Relaxed crystal structures

Sr2MnGaO5 (Cmc21), relaxed in r2SCAN:
{"group": "Cmc2_1", "cell": {"a": 8.002, "b": 11.284, "c": 5.418}, "sites": [["Sr", "8b", 0.2421, 0.1216, 0.75], ["Mn", "4a", 0, 0.1161, 0.2487], ["Ga", "4a", 0, 0.3419, 0.7551], ["O", "4a", 0, 0.0158, -0.0322], ["O", "4a", 0, 0.221, 0.5212], ["O", "4a", 0, 0.257, 0.0494], ["O", "8b", 0.2957, 0.0911, 0.2353]]}

Sr2MnGaO5 (P1), relaxed in r2SCAN:
{"group": "P1", "cell": {"a": 8.9, "b": 5.479, "c": 5.431, "alpha": 90.79, "beta": 72.63, "gamma": 72.77}, "sites": [["Sr", "1a", 0.22, 0.905, 0.89], ["Sr", "1a", 0.222, 0.3855, 0.386], ["Sr", "1a", 0.7827, 0.6207, 0.6063], ["Sr", "1a", 0.7795, 0.1012, 0.1049], ["Mn", "1a", 0.0056, -0.0017, 0.4964], ["Mn", "1a", 0.5075, 0.6865, 0.2024], ["Ga", "1a", -0.0071, 0.5043, 0.0023], ["Ga", "1a", 0.4948, 0.3331, 0.7191], ["O", "1a", 0.0115, 0.7465, 0.7397], ["O", "1a", 0.9978, 0.2512, 0.7468], ["O", "1a", 0.0055, 0.7512, 0.2461], ["O", "1a", 0.9921, 0.2498, 0.255], ["O", "1a", 0.2892, 0.8762, 0.3532], ["O", "1a", 0.7379, 0.6449, 0.128], ["O", "1a", 0.2793, 0.3351, 0.8788], ["O", "1a", 0.6981, 0.1047, 0.6843], ["O", "1a", 0.5027, 0.3858, 0.3752], ["O", "1a", 0.5013, 0.6495, 0.8548]]}

Sr2MnGaO5 (Cmc21), relaxed in r2SCAN:
{"group": "Cmc2_1", "cell": {"a": 7.809, "b": 10.75, "c": 5.514}, "sites": [["Sr", "8b", 0.2399, 0.123, 0.75], ["Mn", "4a", 0, 0.1246, 0.2707], ["Ga", "4a", 0, 0.3902, 0.7225], ["O", "4a", 0, 0.0243, 0.9967], ["O", "4a", 0, 0.2495, 0.5201], ["O", "4a", 0, 0.4634, 0.035], ["O", "8b", 0.2469, 0.137, 0.2537]]}

Sr2MnGaO5 (Pmn21), relaxed in r2SCAN:
{"group": "Pmn2_1", "cell": {"a": 7.272, "b": 5.747, "c": 5.915}, "sites": [["Sr", "4b", 0.2463, 0.2095, 0], ["Mn", "2a", 0, 0.7222, 0.0351], ["Ga", "2a", 0, 0.2514, 0.4481], ["O", "2a", 0, 0.4434, 0.1957], ["O", "2a", 0, 0.9194, 0.7897], ["O", "2a", 0, 0.9791, 0.2806], ["O", "4b", 0.2272, 0.3017, 0.5708]]}
